Relaxed point defects in AlPt3 (Pm-3m)

Each is one defect in a periodic cell, named by the atoms that it adds and removes. Nearby atoms may have rearranged, and its site needn't be the most stable one. Unless it was free, the lattice is the bulk crystal's, which may come from another functional.

One Pt vacancy (Al12Pt35), relaxed in r2SCAN:
47
Lattice="3.8894 7.7788 3.8894 3.8894 3.8894 -7.7788 -7.7788 3.8894 3.8894" pbc="T T T"
Al 3.899 3.931 -7.725
Pt 2.003 3.91 -5.831
Pt 0.053 5.817 -5.843
Pt -1.918 5.833 -3.885
Pt 2.013 5.833 -3.92
Al 3.88 7.737 -3.943
Al 0 7.779 -3.889
Pt 5.834 9.724 -3.889
Pt -1.983 7.801 -1.956
Pt 1.891 7.771 -1.966
Pt 3.877 9.683 -1.955
Pt -1.942 3.87 -1.919
Pt 1.945 3.889 -1.945
Pt 0 5.79 -1.913
Pt 3.875 5.851 -1.915
Pt -0.053 9.74 -1.936
Pt 1.945 11.668 -1.945
Al -3.895 7.825 -0.06
Pt -2.077 9.72 -0.056
Pt -1.945 5.834 0
Pt 1.941 5.834 0.02
Al -0.007 7.787 0.002
Al 3.889 7.779 0
Pt 1.929 9.717 -0.006
Pt 5.838 9.723 -0.02
Al 0.002 11.666 0
Al 3.896 11.661 -0.008
Pt -1.812 1.948 0.056
Al 0.006 3.843 0.06
Pt 1.887 3.869 1.942
Pt -3.89 5.878 1.913
Pt -1.948 7.799 1.919
Pt 0 9.724 1.945
Pt 3.904 9.706 1.915
Pt -1.933 11.655 1.912
Pt 0.01 13.609 1.933
Pt -5.78 3.898 1.966
Pt -1.907 3.867 1.956
Pt -0.01 5.838 1.957
Pt 1.933 7.792 1.977
Pt -5.903 5.835 3.92
Pt -1.971 5.836 3.885
Al -3.896 7.786 3.898
Al -0.002 7.781 3.89
Pt -1.929 9.73 3.895
Al 0.007 11.66 3.887
Pt -3.877 9.764 5.845
